Relaxed crystal structures

Y4AgSe3 (Cmmm), relaxed in r2SCAN+rVV10:
{"group": "Cmmm", "cell": {"a": 8.311, "b": 11.608, "c": 4.025}, "sites": [["Ag", "2a", 0, 0, 0], ["Y", "4h", 0.2492, 0, 0.5], ["Y", "4i", 0, 0.2502, 0], ["Se", "2b", 0.5, 0, 0], ["Se", "4f", 0.25, 0.25, 0.5]]}

Y4AgSe3 (R-3m), relaxed in r2SCAN+rVV10:
{"group": "R-3m", "cell": {"a": 4.023, "c": 41.576}, "sites": [["Ag", "3a", 0, 0, 0], ["Y", "6c", 0, 0, 0.1254], ["Y", "6c", 0, 0, 0.3774], ["Se", "6c", 0, 0, 0.2475], ["Se", "3b", 0, 0, 0.5]]}
